Relaxed structures: amorphous Bi67Zr28Ti5 oxide

A learned potential made each cell by melting and quenching, and DFT then relaxed it at 0 K.

A cell of the glass, with its volume free (Bi26O65Ti2Zr11), relaxed in r2SCAN+rVV10:
104
Lattice="11.8515 0 0 0 11.8515 0 0 0 11.8515" pbc="T T T"
O 5.132 8.473 0.136
O 0.407 1.132 0.158
O 10.552 3.683 0.178
O 8.167 1.081 0.527
O 5.32 1.395 0.482
O 2.286 8.283 0.68
O 8.264 9.304 0.797
Ti 3.856 9.154 1.125
Zr 0.347 3.011 1.219
Bi 1.743 6.079 1.166
Bi 9.333 7.621 1.494
O 4.214 11.032 1.591
Bi 10.27 11.813 1.562
Bi 6.75 11.789 1.734
O 7.913 6.209 2.006
O 2.031 1.937 2.333
O 10.731 1.857 2.301
Bi 4.177 2.799 2.385
O 3.041 4.885 2.452
O 6.26 1.635 2.913
O 0.349 4.2 2.91
O 4.149 8.536 2.905
O 8.647 0.234 3.07
Bi 8.204 2.576 3.136
Bi 2.351 11.737 3.128
Bi 0.28 8.883 3.156
O 11.531 11.143 3.238
O 1.635 7.012 3.446
O 6.667 4.236 3.805
Bi 6.582 6.334 3.788
O 3.961 0.974 3.956
Zr 1.948 4.854 4.2
Bi 11.661 1.827 4.385
O 3.947 3.53 4.431
Bi 10.158 5.408 4.464
Zr 3.128 7.98 4.508
O 1.785 9.503 4.563
O 9.889 3.119 4.715
O 10.862 8.181 4.665
O 1.728 0.596 5.145
O 8.253 6.485 5.076
Bi 6.201 0.153 5.165
O 7.499 2.121 5.166
O 3.041 6.073 5.338
Bi 9.537 10.68 5.309
O 0.233 5.674 5.41
Zr 3.16 2.039 5.666
O 1.496 3.381 5.654
Zr 5.915 3.624 5.701
O 10.517 0.635 5.865
O 5.625 5.641 5.855
O 5.206 1.657 6.299
O 4.018 8.041 6.402
O 7.81 11.23 6.443
O 4.863 10.654 6.463
O 9.801 4.704 6.572
Bi 0.171 8.089 6.636
Bi 9.171 2.5 6.784
O 4.051 3.761 6.95
Bi 5.959 8.678 6.951
O 10.646 9.775 6.99
O 7.256 3.932 7.242
Zr 0.215 4.694 7.231
Zr 4 5.949 7.217
Bi 1.17 11.589 7.273
Bi 8.127 5.882 7.425
O 2.814 1.13 7.545
O 11.335 2.812 7.585
O 10.838 6.672 7.621
O 1.899 5.78 7.814
O 5.681 6.812 8.202
Bi 4.438 11.217 8.48
O 2.404 10.42 8.786
Bi 3.873 2.756 8.909
O 5.576 9.44 8.855
O 0.222 8.558 8.984
O 0.371 0.519 9.141
O 1.898 3.346 9.128
O 4.04 4.985 9.236
O 11.742 4.923 9.34
Bi 10.524 10.212 9.275
O 9.091 5.481 9.427
O 3.208 7.502 9.577
Zr 10.781 6.84 9.74
Bi 11.469 2.703 9.789
O 9.431 8.456 9.75
O 9.121 2.555 9.871
Zr 2.011 5.303 9.949
O 8.469 11.091 10.076
Bi 7.54 1.128 10.368
Zr 1.811 8.732 10.404
Bi 4.962 6.679 10.455
O 3.22 0.983 10.637
Bi 7.314 9.323 10.667
O 0.791 6.885 10.763
Zr 1.428 11.819 10.786
O 5.926 11.099 11.004
O 0.297 10.149 11.053
Bi 8.777 4.457 11.284
O 2.986 10.356 11.356
O 3.334 5.761 11.595
O 1.361 4.113 11.72
O 9.85 6.452 11.679
Ti 4.4 11.842 11.706

A cell of the glass, with its volume free (Bi26O65Ti2Zr11), relaxed in r2SCAN+rVV10:
104
Lattice="12.3964 0 0 0 12.3964 0 0 0 12.3964" pbc="T T T"
O 7.63 1.642 0.108
O 10.709 2.366 0.099
Zr 4.077 4.993 0.107
O 7.323 7.502 0.186
O 12.15 11.967 0.724
Bi 10.44 4.33 0.859
Zr 9.035 8.385 0.893
Ti 7.167 3.38 1.048
O 6.551 11.745 1.216
O 4.907 9.179 1.273
O 10.538 9.767 1.326
O 3.912 3.526 1.519
O 9.567 0.033 1.55
O 4.197 6.144 1.8
Bi 4.134 1.277 1.936
O 8.722 2.836 2.128
Zr 7.863 0.739 2.216
Bi 11.675 1.162 2.155
O 6.157 2.085 2.209
Bi 0.071 10.226 2.218
O 1.558 1.673 2.285
O 6.737 4.716 2.332
O 9.426 6.95 2.353
O 7.71 9.133 2.578
Zr 5.941 10.416 2.644
Bi 3.363 8.041 2.862
Bi 4.802 4.483 3.219
O 4.455 11.793 3.207
O 11.898 11.819 3.497
Bi 7.602 7.076 3.631
O 3.782 2.173 3.835
O 10.936 4.273 3.824
O 2.057 10.068 3.753
O 7.326 11.514 3.772
Bi 11.09 6.423 3.919
Ti 1.903 2.149 3.982
O 11.552 9.136 4.012
O 4.896 9.162 4.006
O 8.425 1.347 4.192
O 1.423 7.318 4.157
Bi 8.728 3.527 4.3
O 12.328 1.911 4.417
O 4.086 6.681 4.423
Bi 9.03 10.242 4.365
O 1.572 3.855 4.698
O 9.258 6.291 5.047
Bi 3.3 11.191 5.03
O 1.988 0.543 5.051
Zr 0.768 9.031 5.16
O 7.989 8.582 5.316
Bi 2.192 5.892 5.618
Zr 11.945 3.571 5.664
O 6.595 6.216 5.716
Bi 12.368 0.203 5.779
O 10.087 2.779 5.833
O 12.249 5.718 5.838
Bi 7.309 0.665 5.882
Bi 4.971 7.888 6.003
O 7.347 2.897 6.177
O 2.838 8.723 6.154
O 1.237 10.744 6.324
O 8.846 11.429 6.255
Zr 8.302 6.997 6.894
O 12.37 8.358 6.889
Bi 5.848 4.507 7.019
O 0.32 2.086 7.066
O 4.238 6.106 7.1
O 11.426 4.256 7.71
O 8.312 1.091 7.839
Bi 9.062 3.207 7.842
O 1.747 6.842 7.793
O 10.044 6.915 7.845
O 7.688 5.257 7.87
Zr 12.019 6.349 7.891
Bi 1.802 9.003 8.035
O 7.178 8.091 8.182
Bi 9.463 11.844 8.412
Bi 5.956 9.708 8.61
O 4.094 8.361 8.84
Bi 0.014 2.963 9.121
O 5.327 4.779 9.202
Bi 3.594 6.27 9.184
O 7.777 10.893 9.189
O 0.653 5.173 9.368
O 10.438 2.154 9.456
O 12.09 7.619 9.622
O 7.877 3.18 9.889
Bi 10.204 8.529 9.996
Bi 7.094 5.076 10.425
O 5.914 9.694 10.738
O 11.114 10.318 10.691
O 9.237 0.136 10.92
Zr 9.172 2.202 11.187
Bi 0.484 6.116 11.24
O 11.362 4.702 11.374
O 4.691 6.671 11.362
Bi 7.166 11.645 11.384
O 2.371 4.934 11.621
O 10.17 7.557 11.859
O 5.943 4.106 12.048
Zr 5.631 8.242 12.089
O 8.517 10.167 12.128
O 8.575 4.148 12.257
Zr 10.382 11.294 12.272

A cell of the glass, with its volume free (Bi26O63Ti2Zr10), relaxed in r2SCAN+rVV10:
101
Lattice="11.8515 0 0 0 11.8515 0 0 0 11.8515" pbc="T T T"
O 2.716 3.011 0.505
O 9.28 6.18 0.469
Bi 9.867 1.154 0.783
Bi 6.76 2.173 0.82
Bi 3.89 4.83 0.805
Bi 6.515 10.63 0.844
O 0.138 4.802 1.019
Ti 1.63 10.25 1.034
O 6.388 6.029 1.067
O 8.611 8.906 1.196
O 2.817 11.681 1.266
O 11.745 10.589 1.5
Zr 0.946 2.882 1.558
O 5.859 0.516 1.93
O 5.242 3.572 1.941
Zr 8.097 7.033 1.875
O 2.306 8.918 2.02
O 8.331 2.041 2.281
Bi 4.397 8.002 2.299
Zr 10.263 9.336 2.298
O 11.85 7.854 2.419
O 11.084 2.034 2.47
O 9.424 11.297 2.611
O 8.172 5.168 2.954
O 4.217 5.823 2.954
Bi 11.476 5.787 3.069
O 2.024 1.693 3.162
O 1.133 4.172 3.244
Zr 6.156 4.965 3.19
O 5.216 9.854 3.209
O 6.408 7.393 3.279
Bi 3.479 11.797 3.325
O 9.353 7.707 3.373
Bi 7.85 0.165 3.851
Bi 11.372 0.449 3.937
Zr 1.256 8.674 3.922
O 1.813 10.675 4.045
Bi 8.978 3.407 4.102
O 3.322 8.072 4.243
O 10.984 9.601 4.277
O 6.911 3.159 4.432
O 0.985 6.606 4.572
O 7.905 9.954 4.687
O 9.469 1.144 4.882
Bi 2.106 2.986 4.89
Zr 6.195 8.79 4.872
O 5.737 5.272 5.101
Bi 3.685 6.043 5.307
O 0.321 1.973 5.444
Zr 9.409 8.496 5.359
O 7.63 7.738 5.916
O 10.271 6.775 6.011
O 3.451 1.352 6.08
O 0.943 8.679 6.113
O 8.536 4.451 6.242
O 5.028 7.484 6.227
O 5.269 10.125 6.204
Bi 5.465 0.62 6.298
Zr 6.412 4.008 6.565
Zr 0.512 6.646 6.612
O 11.456 4.764 6.847
Bi 3.45 9.077 6.904
Bi 0.212 10.577 6.901
O 4.346 4.124 6.952
O 9.924 9.412 7.142
O 6.622 2.159 7.258
Ti 9.657 5.377 7.299
O 2.352 6.338 7.296
O 2.323 10.946 7.338
Bi 11.449 2.584 7.475
O 1.74 2.974 7.746
Bi 6.692 7.319 8.022
Zr 2.694 1.029 8.08
O 6.576 5.229 8.195
O 4.732 0.106 8.252
O 0.601 0.702 8.263
O 8.868 6.745 8.374
O 11.584 7.184 8.46
Bi 3.294 4.337 8.72
O 9.736 4.096 8.763
O 4.196 8.996 8.924
O 0.162 9.764 8.937
Bi 10.016 8.506 9.071
O 3.806 2.347 9.338
Bi 5.71 10.356 9.26
O 10.154 1.204 9.408
Bi 8.55 2.479 9.545
Bi 1.381 8.156 9.853
O 2.281 0.438 10.145
Bi 0.119 0.137 10.311
O 6.565 7.426 10.278
O 4.945 4.632 10.788
Bi 6.93 5.484 10.859
O 11.651 7.5 11.121
O 5.026 11.008 11.13
Bi 10.863 5.486 11.172
O 1.637 9.799 11.191
Bi 3.767 1.266 11.328
O 8.972 2.917 11.608
O 7.733 0.285 11.796
O 0.196 1.863 11.801

A cell of the glass, with its volume free (Bi26O65Ti2Zr11), relaxed in r2SCAN+rVV10:
104
Lattice="12.1791 0 0 0 12.1791 0 0 0 12.1791" pbc="T T T"
Zr 11.191 0.902 0.143
Bi 6.34 9.138 0.11
O 11.833 11.085 0.135
O 1.208 0.919 0.302
O 6.337 7.056 0.535
O 10.141 5.618 0.789
Ti 11.542 6.89 0.867
Zr 2.462 8.658 0.9
O 3.287 6.802 1.025
O 2.337 10.728 0.999
O 3.745 1.286 1.189
O 0.517 5.385 1.268
Bi 11.077 3.706 1.445
Zr 4.428 11.519 1.398
O 6.431 11.951 1.478
O 4.388 9.326 1.697
O 3.421 3.874 1.808
O 0.836 7.945 1.842
O 11.245 1.219 2.135
O 10.571 7.786 2.217
Bi 2.328 5.586 2.446
Bi 0.985 0.019 2.556
Bi 5.729 6.987 2.673
O 7.609 8.022 2.782
Bi 7.91 11.085 3.057
O 1.603 2.214 3.21
Bi 3.764 2.252 3.181
Bi 9.049 6.577 3.237
O 3.508 11.78 3.317
O 6.822 5.271 3.44
O 0.673 10.023 3.735
Zr 11.985 8.2 3.772
O 6.093 10.403 3.868
Bi 3.967 9.768 4.104
O 7.653 0.632 4.311
O 0.983 6.713 4.354
O 0.574 0.246 4.804
O 8.732 3.576 4.834
O 10.123 7.62 4.774
O 5.753 2.9 4.928
Ti 6.993 4.171 4.905
O 5.641 7.951 4.992
O 8.487 10.062 4.958
Bi 0.746 2.26 5.254
Bi 9.253 1.588 5.405
Zr 0.773 10.585 5.742
O 2.726 2.09 5.833
O 3.596 6.216 5.828
Zr 6.683 9.588 5.798
O 12.085 8.712 5.87
O 2.438 9.017 5.943
Bi 5.875 0.877 6.019
O 4.703 10.575 5.977
O 6.764 5.29 6.353
Bi 1.722 7.029 6.351
Bi 9.922 9.117 6.475
Zr 5.319 6.657 6.688
O 11.25 11.093 6.653
O 7.66 1.772 6.765
O 7.839 8.119 6.909
O 7.144 11.207 7.156
O 2.059 11.252 7.191
O 0.486 1.367 7.6
O 5.391 8.615 7.558
Zr 3.628 9.793 7.591
Bi 2.575 1.082 7.798
O 9.808 1.21 7.824
Bi 9.011 6.165 7.917
O 5.779 1.185 8.312
O 10.408 7.709 8.413
Zr 11.233 12.136 8.414
Zr 7.914 0.426 8.504
O 2.785 8.139 8.544
O 4.806 5.99 8.557
O 4.077 11.197 8.845
Bi 7.116 8.97 9.02
O 9.381 11.186 9.122
O 7.531 6.848 9.282
O 11.978 10.201 9.477
Bi 6.401 3.545 9.615
Bi 0.215 8.14 9.584
O 8.172 2.184 9.84
O 9.448 5.046 9.775
Zr 4.906 0.359 10.098
Bi 10.25 3.013 10.078
Bi 3.862 7.062 10.079
O 11.436 0.803 10.248
O 2.91 1.16 10.287
O 5.365 8.56 10.411
O 6.96 12.022 10.373
O 5.397 2.231 10.917
O 8.148 8.879 11.131
Bi 9.986 10.24 11.055
O 1.951 8.746 11.187
Bi 1.557 11.251 11.206
O 6.987 4.512 11.36
Bi 8.236 6.187 11.386
O 11.391 7.718 11.457
O 4.504 11.265 11.616
O 12.058 3.036 11.904
Bi 7.552 1.177 12.05
Bi 2.548 2.499 11.968
O 9.639 2.548 12.158
O 9.291 12.023 12.16

A cell of the glass, with its volume free (Bi26O65Ti2Zr11), relaxed in r2SCAN+rVV10:
104
Lattice="12.0037 0 0 0 12.0037 0 0 0 12.0037" pbc="T T T"
Bi 1.606 5.265 0.013
Bi 7.682 3.292 0.112
O 9.811 3.846 0.19
O 0.66 3.349 0.343
O 7.649 1.173 0.372
Zr 0.999 1.266 0.406
O 4.628 11.652 0.448
Bi 9.162 9.234 0.631
O 1.399 8.331 0.789
O 8.018 6.203 0.912
O 10.536 7.645 0.928
O 1.01 11.252 1.147
Bi 4.847 6.777 1.618
O 3.102 4.669 1.672
O 2.583 1.687 1.789
Bi 4.466 2.986 1.9
O 11.532 1.192 1.953
O 3.598 9.655 2.037
O 5.678 4.93 2.128
O 8.079 3.463 2.287
Bi 11.173 3.486 2.29
O 10.354 10.265 2.275
Bi 5.334 10.848 2.29
O 0.355 5.607 2.372
Ti 11.666 11.403 2.637
Zr 7.641 5.328 2.691
O 6.372 7.482 3.032
O 3.636 7.002 3.357
Bi 11.21 7.122 3.387
Bi 2.166 8.872 3.469
O 0.926 3.178 3.676
Bi 2.142 4.996 3.735
O 9.388 6.002 3.749
O 4.523 0.029 3.829
Bi 2.33 1.489 3.938
O 0.994 10.794 3.873
Bi 9.101 1.165 3.97
O 3.692 3.15 4.044
O 10.18 2.978 4.189
Bi 8.058 9.187 4.213
O 10.912 0.016 4.29
O 6.019 9.761 4.493
O 7.041 5.177 4.669
O 3.596 9.329 4.891
O 0.482 6.365 4.973
Bi 5.206 7.795 5.032
O 8.264 11.136 5.049
Zr 4.666 11.139 5.713
Zr 8.605 5.992 5.765
O 7.525 7.888 5.778
Zr 0.189 11.18 5.88
O 10.119 7.439 6.016
O 0.748 1.109 6.134
O 9.349 1.47 6.063
Bi 5.537 4.341 6.09
O 0.773 9.107 6.112
Bi 11.096 2.896 6.211
O 2.648 11.165 6.363
O 4.298 1.086 6.581
O 6.78 2.709 6.597
O 9.502 4.478 6.696
Bi 11.999 7.315 6.903
Zr 8.598 11.686 6.946
O 10.487 11.029 6.979
O 4.762 9.393 7.061
O 6.311 11.534 7.059
O 7.125 5.356 7.199
Bi 2.409 0.865 7.825
Bi 2.532 9.603 7.895
Zr 5.856 1.462 7.995
O 0.921 11.089 8.055
Zr 8.35 3.374 8.198
O 4.669 5.011 8.157
O 7.995 1.158 8.28
O 10.355 2.637 8.274
O 8.186 10.125 8.387
Bi 8.858 8.086 8.543
O 10.951 8.679 8.634
Bi 5.922 9.942 8.774
O 6.443 7.763 8.884
O 3.656 11.219 8.99
O 4.114 1.987 9.068
O 6.425 3.252 9.118
Zr 6.39 5.804 9.14
Bi 11.296 10.652 9.414
O 8.343 5.154 9.517
O 6.129 0.341 9.885
Zr 4.226 3.919 9.905
O 2.347 4.354 10.237
O 8.826 2.499 10.257
Bi 10.996 3.097 10.367
O 0.981 9.494 10.363
Bi 8.25 0.441 10.497
O 8.702 8.096 10.696
Zr 4.295 0.762 10.845
O 5.307 5.377 10.784
O 0.016 6.635 10.909
O 11.515 1.167 10.954
O 2.296 0.459 11.058
Bi 9.539 6.099 11.412
O 10.773 9.827 11.508
O 4.478 2.615 11.597
Ti 0.049 8.291 11.606
Bi 2.462 10.193 12

A cell of the glass, with its volume free (Bi26O65Ti2Zr11), relaxed in r2SCAN+rVV10:
104
Lattice="11.9115 0 0 0 11.9115 0 0 0 11.9115" pbc="T T T"
Ti 6.244 1.687 0.158
Zr 7.325 4.648 0.259
O 11.606 1.35 0.436
O 1.04 7.74 0.472
Zr 11.289 3.36 0.615
O 4.376 1.691 0.732
O 0.683 4.843 0.67
Bi 2.269 0.452 0.808
O 6.883 9.495 0.831
O 6.857 0.146 0.873
O 9.471 4.313 0.961
O 4.291 8.559 1.193
Zr 11.7 9.37 1.346
O 6.311 3.241 1.384
O 9.888 10.616 1.409
O 3.545 10.955 1.731
Bi 6.527 7.522 1.859
O 10.787 7.552 1.907
O 0.587 11.256 2.012
Zr 7.999 10.789 2.11
Zr 10.767 0.628 2.227
O 2.228 2.064 2.178
Bi 4.214 3.286 2.174
O 7.617 5.564 2.199
Bi 0.796 6.42 2.2
O 10.863 2.68 2.564
O 8.817 0.718 2.707
O 1.296 8.956 2.789
Zr 3.36 9.199 2.922
Bi 9.122 4.116 3.051
O 8.015 8.736 3.067
O 3.425 7.195 3.482
O 10.852 5.284 3.561
O 5.204 2.399 3.817
O 10.758 9.605 3.759
Bi 9.874 7.709 3.943
O 4.994 9.685 4.09
O 7.334 10.98 4.108
O 11.499 0.398 4.17
Bi 1.371 2.272 4.231
Zr 0.588 10.536 4.154
O 2.603 10.509 4.423
Bi 7.311 1.118 4.643
O 2.844 3.81 4.566
O 6.25 7.22 4.67
O 0.344 7.158 4.887
Bi 4.429 6.207 4.995
Zr 6.902 9.065 5.008
O 2.986 1.056 5.35
Zr 4.271 11.001 5.526
Zr 11.591 5.283 5.574
O 5.553 0.669 5.838
Bi 4.349 2.655 5.785
O 0.079 3.351 5.775
O 8.565 8.557 6.026
O 0.465 10.269 6.176
Bi 10.129 2.111 6.264
O 9.807 5.584 6.254
O 8.29 0.731 6.567
O 3.798 7.474 6.553
O 5.82 9.826 6.584
Bi 1.18 8.036 6.672
Bi 10.264 10.5 6.785
O 0.885 5.833 7.157
O 10.977 8.331 7.226
O 3.285 10.447 7.194
O 11.272 0.66 7.251
Bi 1.939 0.373 7.492
Bi 9.29 7.131 7.692
O 3.872 1.288 8.06
Bi 4.659 8.748 8.055
O 10.149 2.947 8.154
Bi 6.725 0.757 8.44
O 7.05 2.984 8.46
O 6.607 7.467 8.639
O 3.87 4.123 8.726
O 1.342 2.345 8.874
Bi 5.856 4.85 8.917
O 10.455 10.529 8.898
Bi 0.95 5.319 9.194
O 10.961 6.332 9.325
O 2.039 7.141 9.418
Bi 11.501 1.3 9.506
O 8.599 0.86 9.57
O 1.367 11.65 9.556
Zr 8.808 3.053 9.695
Bi 0.865 9.576 9.715
Bi 3.463 2.357 9.813
O 7.101 10.057 9.821
O 8.436 5.033 10.244
Ti 6.982 8.196 10.246
O 8.977 8.251 10.186
O 5.598 1.334 10.35
Bi 9.093 10.677 10.512
O 10.68 3.291 10.623
O 5.162 8.352 10.654
O 2.702 9.479 10.9
O 5.647 4.661 10.972
Bi 9.84 6.534 11.143
O 7.768 2.697 11.422
Bi 3.039 7.445 11.393
O 11.542 9.907 11.358
O 7.332 6.871 11.793
Bi 4.976 10.253 11.868
